Relaxed structures: FrAg3S2

One point defect at a time was put into FrAg3S2: S vacancy; Ag interstitial. The perfect cell has 36 atoms. Its lattice was held, and the atoms relaxed.

A neutral S vacancy in FrAg3S2 (P-3m1), 36-atom cell, relaxed in r2SCAN:
{"group": "P31m", "cell": {"a": 10.27, "c": 12.799}, "sites": [["Ag", "3c", 0, 0.8334, 0.247], ["Ag", "3c", 0, 0.8498, 0.7354], ["Ag", "6d", 0.1664, 0.6673, 0.7605], ["Ag", "6d", 0.167, 0.6675, 0.2457], ["Fr", "3c", 0, 0.3305, 0.5032], ["Fr", "3c", 0, 0.332, 0.9956], ["S", "1a", 0, 0, 0.3769], ["S", "2b", "1/3", "2/3", 0.3753], ["S", "2b", "1/3", "2/3", 0.8901], ["S", "3c", 0, 0.6547, 0.6276], ["S", "3c", 0, 0.668, 0.116]]}

A neutral S vacancy in FrAg3S2 (P-3m1), 36-atom cell, relaxed in PBEsol:
{"group": "P31m", "cell": {"a": 10.112, "c": 12.647}, "sites": [["Ag", "3c", 0, 0.8334, 0.2463], ["Ag", "3c", 0, 0.8483, 0.7354], ["Ag", "6d", 0.1667, 0.6679, 0.7612], ["Ag", "6d", 0.1669, 0.6672, 0.2455], ["Fr", "3c", 0, 0.3303, 0.5036], ["Fr", "3c", 0, 0.3314, 0.9948], ["S", "1a", 0, 0, 0.3771], ["S", "2b", "1/3", "2/3", 0.3761], ["S", "2b", "1/3", "2/3", 0.8919], ["S", "3c", 0, 0.6536, 0.6271], ["S", "3c", 0, 0.6675, 0.1148]]}

A neutral Ag interstitial in FrAg3S2 (P-3m1), 36-atom cell, spin-polarized, relaxed in r2SCAN:
{"group": "P-31m", "cell": {"a": 10.27, "c": 12.799}, "sites": [["Ag", "1b", 0, 0, 0.5], ["Ag", "3f", 0, 0.5, 0], ["Ag", "3g", 0, 0.5, 0.5], ["Ag", "6i", 0.1674, 0.3347, 0], ["Ag", "6j", 0.1631, 0.3262, 0.5], ["Fr", "2e", 0, 0, 0.2304], ["Fr", "4h", "1/3", "2/3", 0.2518], ["S", "6k", 0, 0.334, 0.8705], ["S", "6k", 0, 0.3363, 0.3692]]}

A neutral Ag interstitial in FrAg3S2 (P-3m1), 36-atom cell, spin-polarized, relaxed in PBEsol:
{"group": "P-31m", "cell": {"a": 10.112, "c": 12.647}, "sites": [["Ag", "1b", 0, 0, 0.5], ["Ag", "3f", 0, 0.5, 0], ["Ag", "3g", 0, 0.5, 0.5], ["Ag", "6i", 0.1672, 0.3343, 0], ["Ag", "6j", 0.1633, 0.3266, 0.5], ["Fr", "2e", 0, 0, 0.2313], ["Fr", "4h", "1/3", "2/3", 0.2514], ["S", "6k", 0, 0.334, 0.8695], ["S", "6k", 0, 0.3364, 0.3684]]}
